Relaxed point defects in GaIn3O6 (Ia-3)

Each is one defect in a periodic cell, named by the atoms that it adds and removes. Nearby atoms may have rearranged, and its site needn't be the most stable one. Unless it was free, the lattice is the bulk crystal's, which may come from another functional.

One Ga vacancy (Ga7In24O48, net moment 1 μB), relaxed in r2SCAN:
79
Lattice="0 0 -9.935 0 9.935 0 9.935 0 0" pbc="T T T"
In 4.964 2.428 -9.667
In 9.924 7.464 -9.574
O 3.736 0.921 -9.139
O 1.074 3.593 -8.888
O 6.192 3.93 -8.92
O 1.625 6.224 -8.784
O 8.335 8.75 -8.777
O 8.82 1.614 -8.713
O 6.173 6.674 -8.725
O 3.781 8.182 -8.741
O 1.221 8.815 -8.361
O 6.266 1.238 -8.294
O 8.733 6.126 -8.31
In 4.686 9.839 -7.617
Ga 2.462 7.471 -7.495
Ga 7.488 7.475 -7.461
Ga 7.482 2.381 -7.357
In 0.36 4.951 -7.443
In 5.393 5.05 -7.395
In 9.606 9.919 -7.432
O 3.754 2.876 -7.175
O 8.621 3.766 -6.685
O 3.771 6.065 -6.636
O 6.194 8.777 -6.615
O 3.947 1.794 -6.427
O 1.098 0.971 -6.349
O 6.109 3.368 -6.15
O 1.245 6.736 -6.188
O 8.763 8.29 -6.169
O 8.283 1.171 -6.097
O 6.611 6.198 -6.098
O 3.454 8.829 -6.145
O 1.219 4.023 -5.801
In 9.933 2.444 -5.318
In 4.972 7.472 -5.342
In 2.436 0.312 -4.958
In 7.487 4.602 -4.989
In 7.458 9.554 -4.96
In 2.463 5.354 -4.943
In 0.017 7.462 -4.621
In 5.016 2.531 -4.541
O 6.593 1.206 -3.817
O 8.735 3.319 -3.768
O 3.372 3.75 -3.781
O 8.316 6.178 -3.828
O 3.817 6.584 -3.808
O 6.137 8.312 -3.771
O 1.624 8.723 -3.787
O 1.166 1.616 -3.71
O 3.789 1.136 -3.481
O 6.185 3.845 -3.318
O 1.191 6.165 -3.317
O 8.74 8.778 -3.344
In 0.357 0.012 -2.472
Ga 2.422 2.493 -2.522
Ga 7.47 2.492 -2.48
In 4.613 4.991 -2.478
In 9.53 4.972 -2.525
Ga 2.473 7.468 -2.514
Ga 7.464 7.469 -2.486
In 5.334 9.931 -2.501
O 1.155 3.795 -1.761
O 3.774 8.753 -1.684
O 8.745 1.18 -1.611
O 6.162 6.166 -1.634
O 6.154 1.627 -1.256
O 1.631 1.227 -1.154
O 3.331 6.203 -1.21
O 8.764 6.598 -1.211
O 1.14 8.312 -1.219
O 6.598 8.762 -1.159
O 3.747 3.44 -1.111
O 8.289 3.78 -1.134
In 4.978 7.467 -0.38
In 0.009 2.5 -0.342
In 2.277 4.722 -0.187
In 2.477 9.532 -0.061
In 7.489 0.384 -0.001
In 7.429 5.358 -0.007
